Relaxed surfaces of C9Nb12S6Li (P-31m)

Miller indices refer to the conventional cell with roughly a = 5.5 Å, c = 14.4 Å. A slab's termination, or an adsorbate's site, needn't be the most stable one. Unless it was free, the lattice is the bulk crystal's, which may come from another functional.

A (0001) slab (18 C, 2 Li, 24 Nb and 12 S atoms), relaxed in r2SCAN:
56
Lattice="5.5496 0 0 0 9.6121 0 0 0 29.2977" pbc="T T F"
Li 5.536 0 7.769
S 1.866 0 9.159
S 4.611 1.628 9.166
S 1.849 3.21 9.174
S 4.63 4.806 9.18
S 1.849 6.402 9.174
S 4.611 7.984 9.166
Nb 5.543 0 10.835
Nb 2.764 1.606 10.83
Nb 0.007 3.209 10.831
Nb 2.777 4.806 10.826
Nb 0.007 6.404 10.831
Nb 2.764 8.006 10.83
C 1.843 0 12.082
C 4.621 1.6 12.084
C 1.852 3.202 12.093
C 4.63 4.806 12.095
C 1.852 6.411 12.093
C 4.621 8.012 12.084
Nb 3.693 0 13.319
Nb 0.92 1.602 13.322
Nb 3.703 3.205 13.32
Nb 0.931 4.806 13.323
Nb 3.703 6.408 13.32
Nb 0.92 8.01 13.322
C 5.545 0 14.647
C 2.773 1.602 14.648
C 0.002 3.204 14.65
C 0.002 6.408 14.65
C 2.773 8.01 14.648
C 2.78 4.806 14.65
Nb 1.844 0 15.975
Nb 4.621 1.602 15.978
Nb 1.854 3.204 15.975
Nb 4.632 4.806 15.978
Nb 1.854 6.408 15.975
Nb 4.621 8.011 15.978
C 3.694 0 17.203
C 0.923 1.605 17.205
C 3.703 3.206 17.214
C 0.932 4.806 17.216
C 3.703 6.406 17.214
C 0.923 8.008 17.205
Nb 5.547 0 18.471
Nb 2.767 1.598 18.467
Nb 0.01 3.2 18.467
Nb 2.781 4.806 18.463
Nb 0.01 6.412 18.467
Nb 2.767 8.015 18.467
S 3.694 0 20.117
S 0.926 1.596 20.124
S 3.713 3.178 20.132
S 0.908 4.806 20.139
S 3.713 6.434 20.132
S 0.926 8.016 20.124
Li 2.788 4.806 21.528

A (2-1-14) slab (45 C, 5 Li, 60 Nb and 30 S atoms), relaxed in r2SCAN with the first 56 atoms held:
140
Lattice="9.6121 0 0 0 18.2744 0 0 0 25.5717" pbc="T T F"
S 1.608 15.32 11.569
S 4.806 15.326 11.561
S 8.004 15.32 11.569
Nb 1.602 3.444 11.799
Nb 4.806 3.448 11.802
Nb 8.01 3.444 11.799
C 0 5.005 11.829
C 3.203 5.006 11.828
C 6.409 5.006 11.828
Nb 1.602 6.546 11.842
Nb 4.806 6.546 11.842
Nb 8.011 6.546 11.842
C 0 8.163 11.914
C 3.204 8.163 11.914
C 6.408 8.163 11.914
Li 0 17.3 11.914
Nb 1.602 9.779 11.986
Nb 4.806 9.78 11.985
Nb 8.011 9.779 11.986
C 0 11.32 11.998
C 3.203 11.319 11.999
C 6.409 11.319 11.999
Nb 1.602 12.881 12.028
Nb 4.806 12.877 12.025
Nb 8.01 12.881 12.028
S 1.608 1.005 12.259
S 4.806 0.999 12.267
S 8.004 1.005 12.259
S 0 13.641 13.765
S 3.198 13.635 13.773
S 6.414 13.635 13.773
Nb 0 1.763 14.006
Nb 3.204 1.758 14.003
Nb 6.408 1.758 14.003
C 1.603 3.321 14.033
C 4.806 3.32 14.034
C 8.009 3.321 14.033
Nb 0 4.86 14.047
Nb 3.204 4.861 14.046
Nb 6.408 4.861 14.046
C 1.602 6.477 14.118
C 4.806 6.477 14.118
C 8.01 6.477 14.118
Li 4.806 15.615 14.118
Nb 0 8.094 14.189
Nb 3.204 8.094 14.19
Nb 6.408 8.094 14.19
C 1.603 9.634 14.203
C 4.806 9.635 14.202
C 8.009 9.634 14.203
Nb 0 11.192 14.23
Nb 3.204 11.196 14.233
Nb 6.408 11.196 14.233
S 0 17.588 14.471
S 3.198 17.594 14.463
S 6.414 17.594 14.463
C 0 8.267 7.364
C 3.202 8.264 7.365
C 6.41 8.264 7.365
C 0 11.382 7.511
C 3.204 11.381 7.513
C 6.408 11.381 7.513
C 0 14.461 7.473
C 3.199 14.464 7.473
C 6.413 14.464 7.473
Nb 1.597 6.928 7.565
Nb 4.806 6.921 7.571
Nb 8.015 6.928 7.565
Nb 1.593 15.849 7.587
Nb 4.806 15.836 7.568
Nb 8.019 15.849 7.587
Li 0 2.743 7.723
S 1.619 4.468 7.655
S 4.806 4.481 7.68
S 7.993 4.468 7.655
Nb 1.602 9.885 7.65
Nb 4.806 9.879 7.652
Nb 8.01 9.885 7.65
Nb 1.602 12.897 7.706
Nb 4.806 12.894 7.703
Nb 8.01 12.897 7.706
S 0 17.063 9.018
S 3.214 17.072 8.984
S 6.398 17.072 8.984
Nb 3.21 5.114 9.543
Nb 6.402 5.114 9.543
Nb 0 5.127 9.552
C 1.602 6.664 9.651
C 4.806 6.672 9.655
C 8.01 6.664 9.651
Nb 0 8.235 9.701
Nb 3.199 8.234 9.7
Nb 6.414 8.234 9.7
C 1.603 9.839 9.742
C 4.806 9.838 9.742
C 8.009 9.839 9.742
Nb 0 11.38 9.829
Nb 3.205 11.385 9.834
Nb 6.407 11.385 9.834
C 1.605 12.989 9.776
C 4.806 12.991 9.775
C 8.007 12.989 9.776
Nb 0 14.596 9.782
Nb 3.206 14.605 9.782
Nb 6.406 14.605 9.782
Li 4.806 0.689 9.884
S 0 2.679 10.05
S 3.204 2.689 10.028
S 6.408 2.689 10.028
S 1.614 11.888 16.03
S 4.806 11.875 16.011
S 7.998 11.888 16.03
Nb 4.806 3.241 16.135
Nb 1.603 3.26 16.133
Nb 8.009 3.26 16.133
Nb 4.806 0.211 16.21
Nb 1.587 0.25 16.173
Nb 8.025 0.25 16.173
Nb 1.6 6.376 16.202
Nb 4.806 6.378 16.203
Nb 8.012 6.376 16.202
Li 0 13.67 16.23
C 0 1.694 16.285
C 3.189 1.697 16.266
C 6.423 1.697 16.266
C 0 4.815 16.295
C 3.201 4.812 16.298
C 6.411 4.812 16.298
C 0 7.867 16.405
C 3.2 7.862 16.394
C 6.412 7.862 16.394
Nb 1.596 9.422 16.558
Nb 4.806 9.44 16.57
Nb 8.016 9.422 16.558
S 1.057 17.135 18.043
S 8.556 17.135 18.043
S 4.806 17.194 17.985
S 0 9.919 18.304
S 3.204 9.885 18.308
S 6.408 9.885 18.308

A (2-1-14) slab (45 C, 5 Li, 60 Nb and 30 S atoms), relaxed in r2SCAN with the first 65 atoms held:
140
Lattice="9.6121 0 0 0 18.2744 0 0 0 27.6612" pbc="T T F"
Nb 1.602 6.814 11.684
Nb 4.806 6.819 11.687
Nb 8.01 6.814 11.684
C 0 8.376 11.715
C 3.203 8.377 11.713
C 6.409 8.377 11.713
Nb 1.602 9.917 11.727
Nb 4.806 9.916 11.727
Nb 8.011 9.917 11.727
Li 0 2.396 11.799
C 0 11.533 11.799
C 3.204 11.533 11.799
C 6.408 11.533 11.799
Nb 1.602 13.15 11.871
Nb 8.011 13.15 11.871
Nb 4.806 13.15 11.87
C 0 14.691 11.883
C 3.203 14.69 11.884
C 6.409 14.69 11.884
Nb 4.806 16.248 11.91
Nb 1.602 16.252 11.914
Nb 8.01 16.252 11.914
S 1.608 4.376 12.144
S 8.004 4.376 12.144
S 4.806 4.37 12.152
S 0 17.012 13.65
S 3.198 17.005 13.658
S 6.414 17.005 13.658
Nb 0 5.133 13.891
Nb 3.204 5.129 13.888
Nb 6.408 5.129 13.888
C 1.603 6.691 13.918
C 4.806 6.691 13.919
C 8.009 6.691 13.918
Nb 0 8.231 13.932
Nb 3.204 8.231 13.931
Nb 6.408 8.231 13.931
Li 4.806 0.711 14.003
C 1.602 9.848 14.003
C 4.806 9.848 14.003
C 8.01 9.848 14.003
Nb 0 11.465 14.075
Nb 3.204 11.465 14.075
Nb 6.408 11.465 14.075
C 1.603 13.004 14.088
C 4.806 13.005 14.087
C 8.009 13.004 14.088
Nb 0 14.563 14.115
Nb 3.204 14.567 14.118
Nb 6.408 14.567 14.118
S 3.198 2.69 14.348
S 6.414 2.69 14.348
S 0 2.684 14.356
S 1.608 15.32 15.862
S 4.806 15.326 15.854
S 8.004 15.32 15.862
Nb 1.602 3.444 16.093
Nb 4.806 3.448 16.096
Nb 8.01 3.444 16.093
C 0 5.005 16.123
C 3.203 5.006 16.122
C 6.409 5.006 16.122
Nb 1.602 6.546 16.135
Nb 4.806 6.546 16.136
Nb 8.011 6.546 16.135
Li 0 6.343 7.507
S 1.603 8.035 7.592
S 8.01 8.035 7.592
S 4.806 8.053 7.628
Nb 0 8.587 9.391
Nb 3.21 8.563 9.378
Nb 6.402 8.563 9.378
C 1.604 10.109 9.504
C 4.806 10.11 9.504
C 8.008 10.109 9.504
C 1.602 13.14 9.612
C 4.806 13.139 9.612
C 8.01 13.14 9.612
C 1.608 16.207 9.589
C 4.806 16.205 9.587
C 8.004 16.207 9.589
Nb 0 11.593 9.718
Nb 3.204 11.582 9.715
Nb 6.408 11.582 9.715
Nb 0 17.576 9.703
Nb 3.213 17.589 9.721
Nb 6.399 17.589 9.721
Li 4.806 4.412 9.8
Nb 0 14.653 9.782
Nb 3.204 14.653 9.783
Nb 6.408 14.653 9.783
S 0 6.092 9.91
S 3.185 6.101 9.892
S 6.427 6.101 9.892
S 1.594 0.493 11.147
S 8.018 0.493 11.147
S 4.806 0.483 11.183
Li 0 17.291 16.071
C 0 8.175 16.187
C 3.205 8.174 16.186
C 6.408 8.174 16.186
Nb 1.602 9.846 16.259
Nb 4.806 9.849 16.259
Nb 8.01 9.846 16.259
C 0 11.33 16.312
C 3.203 11.33 16.311
C 6.409 11.33 16.311
Nb 1.598 12.871 16.378
Nb 4.806 12.879 16.371
Nb 8.014 12.871 16.378
S 1.591 0.945 16.846
S 8.021 0.945 16.846
S 4.806 0.963 16.802
S 0 13.586 18.139
S 3.204 13.582 18.133
S 6.408 13.582 18.133
Nb 0 5.057 18.224
Nb 3.205 5.054 18.223
Nb 6.408 5.054 18.223
Nb 0 2.128 18.3
Nb 3.213 2.113 18.28
Nb 6.399 2.113 18.28
Nb 0 8.123 18.265
Nb 3.204 8.123 18.264
Nb 6.409 8.123 18.264
C 1.609 3.496 18.415
C 4.806 3.497 18.418
C 8.003 3.496 18.415
C 1.603 6.569 18.388
C 4.806 6.57 18.387
C 8.01 6.569 18.388
C 1.601 9.596 18.483
C 4.806 9.598 18.482
C 8.011 9.596 18.483
Nb 0 11.146 18.675
Nb 3.203 11.145 18.678
Nb 6.409 11.145 18.678
S 1.602 11.578 20.436
S 4.806 11.576 20.436
S 8.01 11.578 20.436

A (2-1-13) slab (45 C, 5 Li, 60 Nb and 30 S atoms), relaxed in r2SCAN with the first 47 atoms held:
140
Lattice="9.6121 0 0 4.8061 16.7349 0 0 0 26.2124" pbc="T T F"
C 4.806 11.214 11.091
C 8.01 11.214 11.091
C 11.214 11.214 11.091
Nb 3.204 9.602 11.232
Nb 6.408 9.602 11.232
Nb 9.612 9.602 11.233
C 4.806 8.073 11.423
C 8.009 8.074 11.422
C 11.215 8.074 11.422
Nb 3.204 6.521 11.598
Nb 6.408 6.521 11.598
Nb 9.612 6.526 11.601
S 3.198 0.149 12.213
S 6.414 0.149 12.213
S 9.612 0.154 12.204
Li 4.806 2.156 12.294
S 3.198 4.164 12.375
S 6.414 4.164 12.375
S 9.612 4.159 12.384
Nb 4.806 14.522 12.988
Nb 8.01 14.527 12.99
Nb 11.214 14.527 12.99
C 6.409 12.974 13.167
C 9.612 12.975 13.165
C 12.815 12.974 13.167
Nb 4.806 11.446 13.356
Nb 8.011 11.446 13.356
Nb 11.214 11.446 13.356
C 3.204 9.834 13.498
C 6.408 9.834 13.498
C 9.612 9.834 13.498
Nb 4.806 8.221 13.64
Nb 8.011 8.222 13.639
Nb 11.214 8.222 13.639
C 3.203 6.693 13.829
C 6.409 6.693 13.829
C 9.612 6.693 13.83
Nb 1.602 5.141 14.006
Nb 4.806 5.145 14.008
Nb 8.01 5.141 14.006
S 6.414 15.503 14.62
S 9.612 15.508 14.611
S 12.81 15.503 14.62
Li 9.612 0.776 14.701
S 1.608 2.784 14.783
S 4.806 2.779 14.791
S 8.004 2.784 14.783
S 3.75 1.039 5.857
S 5.862 1.039 5.857
S 9.612 1.023 5.935
S 3.209 7.189 7.386
S 6.403 7.189 7.386
S 9.612 7.237 7.408
Li 4.806 5.418 7.484
Nb 3.223 0.225 8.032
Nb 6.389 0.225 8.032
Nb 9.612 0.253 7.989
C 6.423 15.546 8.292
C 9.612 15.542 8.268
C 12.802 15.546 8.292
C 6.41 12.525 8.729
C 9.612 12.524 8.738
C 12.815 12.525 8.729
Nb 4.806 14.089 8.671
Nb 8.009 14.068 8.678
Nb 11.216 14.068 8.678
C 3.201 9.509 9.012
C 6.411 9.509 9.012
C 9.612 9.509 9.014
Nb 4.806 11.022 9.019
Nb 8.013 11.006 9.022
Nb 11.211 11.006 9.022
Nb 8.014 7.948 9.074
Nb 11.211 7.948 9.074
Nb 4.806 7.974 9.081
S 1.608 1.481 9.45
S 8.004 1.481 9.45
S 4.806 1.48 9.458
Li 9.612 3.537 9.948
S 1.603 5.582 9.924
S 4.806 5.585 9.933
S 8.009 5.582 9.924
Nb 6.415 15.892 10.574
Nb 9.612 15.904 10.552
Nb 12.809 15.892 10.574
C 4.806 14.347 10.758
C 8.01 14.344 10.762
C 11.214 14.344 10.762
Nb 6.399 12.822 10.998
Nb 9.612 12.823 10.998
Nb 12.825 12.822 10.998
Nb 6.404 13.169 15.446
Nb 9.612 13.162 15.44
Nb 12.82 13.169 15.446
C 4.806 11.609 15.54
C 8.011 11.617 15.543
C 11.213 11.617 15.543
Nb 3.199 10.052 15.702
Nb 6.413 10.052 15.702
Nb 9.612 10.052 15.7
C 4.806 8.459 15.873
C 8.009 8.458 15.871
C 11.215 8.458 15.871
Nb 3.204 6.916 15.987
Nb 6.408 6.916 15.987
Nb 9.612 6.923 15.99
C 1.605 5.332 16.254
C 4.806 5.329 16.256
C 8.007 5.332 16.254
Nb 3.206 3.726 16.459
Nb 6.406 3.726 16.459
Nb 9.612 3.734 16.458
Li 9.612 16.071 16.958
S 4.806 14.044 17.205
S 8.007 14.062 17.217
S 11.217 14.062 17.217
S 9.612 1.397 17.516
S 3.216 1.382 17.565
S 6.396 1.382 17.565
Nb 4.806 11.64 17.637
Nb 8.014 11.638 17.642
Nb 11.21 11.638 17.642
Nb 4.806 8.695 17.95
Nb 8.01 8.691 17.951
Nb 11.214 8.691 17.951
C 3.201 10.337 18.02
C 6.411 10.337 18.02
C 9.612 10.336 18.021
Nb 4.806 5.696 18.295
Nb 8.011 5.692 18.293
Nb 11.213 5.692 18.293
C 3.204 7.224 18.284
C 6.408 7.224 18.284
C 9.612 7.223 18.287
C 3.198 4.168 18.727
C 6.414 4.168 18.727
C 9.612 4.17 18.727
Nb 1.593 2.777 18.789
Nb 4.806 2.795 18.808
Nb 8.019 2.777 18.789

A (2-1-14) slab (45 C, 5 Li, 60 Nb and 30 S atoms), relaxed in r2SCAN with the first 66 atoms held:
140
Lattice="9.6121 0 0 0 18.2744 0 0 0 27.3162" pbc="T T F"
Nb 1.602 9.917 11.382
Nb 4.806 9.916 11.382
Nb 8.011 9.917 11.382
Li 0 2.396 11.454
C 0 11.533 11.454
C 3.204 11.533 11.454
C 6.408 11.533 11.454
Nb 1.602 13.15 11.526
Nb 8.011 13.15 11.526
Nb 4.806 13.15 11.525
C 0 14.691 11.538
C 3.203 14.69 11.539
C 6.409 14.69 11.539
Nb 4.806 16.248 11.565
Nb 1.602 16.252 11.569
Nb 8.01 16.252 11.569
S 1.608 4.376 11.799
S 4.806 4.37 11.807
S 8.004 4.376 11.799
S 0 17.012 13.305
S 3.198 17.005 13.313
S 6.414 17.005 13.313
Nb 0 5.133 13.546
Nb 3.204 5.129 13.543
Nb 6.408 5.129 13.543
C 1.603 6.691 13.573
C 4.806 6.691 13.574
C 8.009 6.691 13.573
Nb 0 8.231 13.587
Nb 3.204 8.231 13.586
Nb 6.408 8.231 13.586
Li 4.806 0.711 13.658
C 1.602 9.848 13.658
C 4.806 9.848 13.658
C 8.01 9.848 13.658
Nb 0 11.465 13.73
Nb 3.204 11.465 13.73
Nb 6.408 11.465 13.73
C 1.603 13.004 13.743
C 4.806 13.005 13.742
C 8.009 13.004 13.743
Nb 0 14.563 13.77
Nb 3.204 14.567 13.773
Nb 6.408 14.567 13.773
S 0 2.684 14.011
S 3.198 2.69 14.003
S 6.414 2.69 14.003
S 1.608 15.32 15.518
S 4.806 15.326 15.509
S 8.004 15.32 15.518
Nb 1.602 3.444 15.748
Nb 8.01 3.444 15.748
Nb 4.806 3.448 15.751
C 0 5.005 15.778
C 3.203 5.006 15.777
C 6.409 5.006 15.777
Nb 1.602 6.546 15.79
Nb 4.806 6.546 15.791
Nb 8.011 6.546 15.79
C 0 8.163 15.862
C 3.204 8.163 15.862
C 6.408 8.163 15.862
Nb 1.602 9.779 15.934
Nb 4.806 9.78 15.934
Nb 8.011 9.779 15.934
Li 0 17.3 15.862
S 1.601 8.139 7.238
S 4.806 8.094 7.241
S 8.011 8.139 7.238
Nb 0 8.566 8.992
Nb 3.213 8.584 9.001
Nb 6.399 8.584 9.001
C 1.606 10.124 9.158
C 4.806 10.123 9.152
C 8.006 10.124 9.158
C 1.608 16.21 9.247
C 4.806 16.209 9.244
C 8.004 16.21 9.247
C 1.603 13.147 9.265
C 4.806 13.147 9.264
C 8.009 13.147 9.265
Li 4.806 4.424 9.432
Nb 0 11.591 9.371
Nb 3.204 11.598 9.371
Nb 6.409 11.598 9.371
Nb 0 14.653 9.437
Nb 3.204 14.657 9.438
Nb 6.408 14.657 9.438
Nb 0 17.577 9.359
Nb 3.214 17.592 9.378
Nb 6.398 17.592 9.378
S 0 6.126 9.536
S 3.184 6.119 9.511
S 6.428 6.119 9.511
S 1.594 0.489 10.808
S 4.806 0.481 10.845
S 8.018 0.489 10.808
Nb 1.599 6.839 11.295
Nb 8.013 6.839 11.295
Nb 4.806 6.851 11.293
C 0 8.391 11.348
C 3.204 8.386 11.343
C 6.408 8.386 11.343
C 0 11.305 15.968
C 3.204 11.31 15.973
C 6.408 11.31 15.973
Nb 4.806 12.845 16.023
Nb 1.599 12.857 16.022
Nb 8.013 12.857 16.022
S 1.594 0.932 16.508
S 4.806 0.94 16.471
S 8.018 0.932 16.508
S 0 13.569 17.78
S 3.184 13.576 17.805
S 6.428 13.576 17.805
Nb 3.214 2.104 17.938
Nb 6.398 2.104 17.938
Nb 0 5.043 17.879
Nb 3.204 5.039 17.878
Nb 6.408 5.039 17.878
Nb 0 8.105 17.945
Nb 3.204 8.098 17.946
Nb 6.409 8.098 17.946
Li 4.806 15.272 17.884
Nb 0 2.118 17.957
C 1.608 3.486 18.07
C 4.806 3.487 18.072
C 8.004 3.486 18.07
C 1.603 6.549 18.051
C 4.806 6.549 18.052
C 8.009 6.549 18.051
C 1.606 9.572 18.158
C 4.806 9.573 18.164
C 8.006 9.572 18.158
Nb 0 11.13 18.324
Nb 3.213 11.112 18.316
Nb 6.399 11.112 18.316
S 1.601 11.557 20.078
S 4.806 11.602 20.075
S 8.011 11.557 20.078

A (2-1-12) slab (36 C, 4 Li, 48 Nb and 24 S atoms), relaxed in r2SCAN:
112
Lattice="9.6121 0 0 0 15.5422 0 0 0 25.0161" pbc="T T F"
Nb 0 3.212 7.478
Nb 3.209 3.23 7.491
Nb 6.403 3.23 7.491
C 1.608 1.869 7.778
C 4.806 1.869 7.78
C 8.004 1.869 7.778
S 4.806 9.021 8.149
S 1.589 8.952 8.153
S 8.023 8.952 8.153
Nb 0 0.445 8.451
Nb 3.204 0.447 8.454
Nb 6.408 0.447 8.454
S 1.59 4.789 8.497
S 4.806 4.783 8.542
S 8.022 4.789 8.497
Li 0 7.09 8.563
C 1.602 14.498 8.733
C 4.806 14.497 8.731
C 8.01 14.498 8.733
Nb 0 13.032 9.247
Nb 3.206 13.029 9.247
Nb 6.406 13.029 9.247
C 1.602 11.538 9.429
C 4.806 11.543 9.43
C 8.01 11.538 9.429
Nb 0 10.017 9.689
Nb 3.204 10.006 9.679
Nb 6.409 10.006 9.679
Nb 1.597 2.649 9.948
Nb 4.806 2.638 9.95
Nb 8.015 2.649 9.948
C 0 1.091 10.42
C 3.201 1.091 10.424
C 6.412 1.091 10.424
S 0 7.768 10.912
S 3.199 7.774 10.877
S 6.413 7.774 10.877
Nb 1.599 15.136 10.933
Nb 4.806 15.136 10.935
Nb 8.013 15.136 10.933
Li 4.806 5.819 11.077
C 0 13.556 11.233
C 3.204 13.556 11.232
C 6.408 13.556 11.232
S 3.195 3.848 11.418
S 6.417 3.848 11.418
S 0 3.852 11.419
Nb 4.806 11.961 11.649
Nb 1.602 11.963 11.653
Nb 8.01 11.963 11.653
C 0 10.448 11.933
C 3.202 10.445 11.926
C 6.41 10.445 11.926
Nb 1.604 8.954 12.391
Nb 4.806 8.959 12.386
Nb 8.008 8.954 12.391
Nb 0 1.63 12.63
Nb 3.202 1.634 12.625
Nb 6.41 1.634 12.625
C 1.604 0.143 13.091
C 4.806 0.141 13.083
C 8.008 0.143 13.091
Nb 0 14.17 13.367
Nb 3.204 14.167 13.363
Nb 6.408 14.167 13.363
S 1.611 6.74 13.598
S 4.806 6.736 13.597
S 8.001 6.74 13.598
C 1.602 12.574 13.784
C 4.806 12.574 13.783
C 8.01 12.574 13.784
Li 0 4.769 13.939
S 1.607 2.814 14.139
S 4.806 2.82 14.104
S 8.005 2.814 14.139
Nb 0 10.995 14.082
Nb 3.207 10.994 14.083
Nb 6.405 10.994 14.083
C 1.606 9.497 14.592
C 4.806 9.497 14.596
C 8.007 9.497 14.592
Nb 3.209 7.94 15.068
Nb 6.403 7.94 15.068
Nb 0 7.95 15.066
Nb 1.602 0.583 15.337
Nb 4.806 0.571 15.327
Nb 8.01 0.583 15.337
C 0 14.588 15.586
C 3.204 14.593 15.587
C 6.408 14.593 15.587
Nb 1.6 13.101 15.769
Nb 4.806 13.098 15.769
Nb 8.012 13.101 15.769
C 0 11.634 16.285
C 3.204 11.633 16.283
C 6.408 11.633 16.283
Li 4.806 3.498 16.453
S 0 5.805 16.474
S 3.216 5.799 16.519
S 6.396 5.799 16.519
Nb 1.602 10.142 16.563
Nb 4.806 10.144 16.565
Nb 8.01 10.142 16.563
S 0 1.568 16.867
S 3.217 1.636 16.864
S 6.395 1.636 16.864
C 0 8.719 17.236
C 3.198 8.719 17.238
C 6.414 8.719 17.238
Nb 1.597 7.359 17.525
Nb 4.806 7.376 17.539
Nb 8.015 7.359 17.525

A (11-20) slab (36 C, 4 Li, 48 Nb and 24 S atoms), relaxed in r2SCAN with the first 56 atoms held:
112
Lattice="9.6121 0 0 0 14.5177 0 0 0 28.6539" pbc="T T F"
Nb 1.602 1.328 12.015
Nb 4.806 1.328 12.014
Nb 8.011 1.328 12.015
S 1.608 9.041 12.011
S 4.806 9.041 12.021
S 8.004 9.041 12.011
C 1.603 11.958 12.014
C 4.806 11.958 12.016
C 8.009 11.958 12.014
C 0 0 12.94
C 3.204 0 12.94
C 6.408 0 12.94
Nb 0 3.813 12.94
Nb 3.204 3.819 12.94
Nb 6.408 3.819 12.94
Li 0 7.259 12.94
Nb 0 10.704 12.94
Nb 3.204 10.699 12.94
Nb 6.408 10.699 12.94
C 1.603 2.559 13.865
C 4.806 2.559 13.864
C 8.009 2.559 13.865
S 1.608 5.477 13.868
S 4.806 5.477 13.858
S 8.004 5.477 13.868
Nb 1.602 13.19 13.864
Nb 4.806 13.19 13.865
Nb 8.011 13.19 13.864
Nb 0 1.328 14.789
Nb 3.204 1.328 14.79
Nb 6.408 1.328 14.79
S 0 9.041 14.796
S 3.198 9.041 14.786
S 6.414 9.041 14.786
C 0 11.958 14.79
C 3.203 11.958 14.789
C 6.409 11.958 14.789
C 1.602 0 15.714
C 4.806 0 15.714
C 8.01 0 15.714
Nb 1.602 3.819 15.714
Nb 4.806 3.813 15.714
Nb 8.01 3.819 15.714
Li 4.806 7.259 15.714
Nb 1.602 10.699 15.714
Nb 4.806 10.704 15.714
Nb 8.01 10.699 15.714
C 0 2.559 16.638
C 3.203 2.559 16.64
C 6.409 2.559 16.64
S 0 5.477 16.632
S 3.198 5.477 16.643
S 6.414 5.477 16.643
Nb 0 13.19 16.64
Nb 3.204 13.19 16.639
Nb 6.408 13.19 16.639
Nb 0 3.444 7.525
Nb 3.202 3.446 7.525
Nb 6.41 3.446 7.525
S 1.601 5.263 7.92
S 4.806 5.272 7.945
S 8.012 5.263 7.92
C 1.605 2.279 8.279
C 4.806 2.282 8.28
C 8.007 2.279 8.279
Nb 0 1.196 9.418
Nb 3.205 1.199 9.421
Nb 6.407 1.199 9.421
Nb 1.597 3.788 10.024
Nb 4.806 3.778 10.029
Nb 8.015 3.788 10.024
C 1.602 14.434 10.24
C 4.806 14.433 10.238
C 8.01 14.434 10.24
Li 4.806 7.197 10.619
C 0 2.523 11.029
C 3.201 2.525 11.033
C 6.411 2.525 11.033
S 0 5.431 10.977
S 3.19 5.425 10.986
S 6.422 5.425 10.986
Nb 0 13.267 11.273
Nb 3.204 13.269 11.273
Nb 6.408 13.269 11.273
Nb 1.602 1.249 17.381
Nb 8.01 1.249 17.381
Nb 4.806 1.25 17.381
C 1.605 11.993 17.62
C 4.806 11.995 17.625
C 8.007 11.993 17.62
S 1.616 9.092 17.668
S 4.806 9.087 17.677
S 7.996 9.092 17.668
Li 0 7.32 18.035
C 0 0.084 18.416
C 3.204 0.083 18.414
C 6.408 0.083 18.414
Nb 0 10.74 18.625
Nb 3.209 10.729 18.63
Nb 6.403 10.729 18.63
Nb 1.601 13.319 19.233
Nb 4.806 13.322 19.236
Nb 8.011 13.319 19.233
C 0 12.236 20.374
C 3.201 12.238 20.374
C 6.411 12.238 20.374
S 0 9.246 20.709
S 3.206 9.255 20.734
S 6.407 9.255 20.734
Nb 1.604 11.072 21.129
Nb 4.806 11.074 21.129
Nb 8.008 11.072 21.129

A (2-1-11) slab (36 C, 4 Li, 48 Nb and 24 S atoms), relaxed in r2SCAN with the first 49 atoms held:
112
Lattice="9.6121 0 0 4.8061 14.7804 0 0 0 26.9754" pbc="T T F"
S 3.198 4.684 11.34
S 6.414 4.684 11.34
S 9.612 4.686 11.33
Nb 4.806 9.993 11.409
Nb 8.01 9.988 11.408
Nb 11.214 9.988 11.408
Nb 1.602 0.436 11.466
Nb 4.806 0.436 11.465
Nb 8.011 0.436 11.466
C 4.806 13.739 12.125
C 8.01 13.739 12.125
C 11.214 13.739 12.125
Nb 3.204 2.709 12.842
Nb 6.408 2.709 12.842
Nb 9.612 2.704 12.841
Nb 6.408 12.261 12.784
Nb 9.612 12.26 12.785
Nb 12.817 12.261 12.784
S 4.806 8.011 12.92
S 8.004 8.013 12.91
S 11.22 8.013 12.91
C 1.603 1.298 13.514
C 4.806 1.299 13.513
C 8.009 1.298 13.514
Li 9.612 6.088 13.488
C 4.806 10.877 13.462
C 8.009 10.878 13.461
C 11.215 10.878 13.461
S 1.608 4.163 14.065
S 4.806 4.165 14.055
S 8.004 4.163 14.065
Nb 3.204 9.467 14.134
Nb 6.408 9.467 14.134
Nb 9.612 9.472 14.135
Nb 4.806 14.696 14.191
Nb 8.011 14.696 14.192
Nb 11.214 14.696 14.192
C 6.408 13.218 14.85
C 9.612 13.218 14.85
C 12.816 13.218 14.85
Nb 4.806 11.74 15.51
Nb 8.011 11.74 15.509
Nb 11.214 11.74 15.509
Nb 1.602 2.188 15.567
Nb 4.806 2.183 15.566
Nb 8.01 2.188 15.567
S 3.198 7.492 15.636
S 6.414 7.492 15.636
S 9.612 7.49 15.646
Nb 3.197 3.45 7.529
Nb 6.415 3.45 7.529
Nb 9.612 3.449 7.525
C 1.603 2.147 8.016
C 8.009 2.147 8.016
C 4.806 2.152 8.019
S 8.013 5.144 8.299
S 11.212 5.144 8.299
S 4.806 5.153 8.312
Nb 3.205 0.847 8.907
Nb 6.408 0.847 8.907
Nb 9.612 0.847 8.906
C 6.408 14.195 9.449
C 12.816 14.195 9.449
C 9.612 14.196 9.45
Nb 1.605 3.272 10.04
Nb 4.806 3.264 10.043
Nb 8.008 3.272 10.04
S 3.209 8.708 10.059
S 6.403 8.708 10.059
S 9.612 8.766 10.059
Nb 4.806 12.854 10.245
Nb 8.012 12.851 10.246
Nb 11.212 12.851 10.246
Li 4.806 6.828 10.562
C 3.203 1.815 10.747
C 6.409 1.815 10.747
C 9.612 1.816 10.744
C 6.409 11.446 10.762
C 9.612 11.445 10.757
C 12.816 11.446 10.762
C 3.201 0.737 16.214
C 6.411 0.737 16.214
C 9.612 0.732 16.208
C 6.408 10.359 16.231
C 9.612 10.356 16.232
C 12.816 10.359 16.231
Li 4.806 5.346 16.369
Nb 6.408 14.108 16.728
Nb 9.612 14.109 16.728
Nb 12.816 14.108 16.728
S 3.209 3.482 16.912
S 6.403 3.482 16.912
Nb 4.806 8.913 16.931
Nb 7.998 8.917 16.943
Nb 11.226 8.917 16.943
S 9.612 3.39 16.983
Li 9.612 5.683 17.294
C 4.806 12.767 17.527
C 8.01 12.766 17.526
C 11.214 12.766 17.526
Nb 6.408 11.338 18.07
Nb 9.612 11.339 18.069
Nb 12.817 11.338 18.07
S 4.806 7.028 18.676
S 8.014 7.033 18.719
S 11.21 7.033 18.719
C 4.806 10.034 18.954
C 8.007 10.037 18.959
C 11.218 10.037 18.959
Nb 3.211 8.736 19.452
Nb 6.401 8.736 19.452
Nb 9.612 8.759 19.474
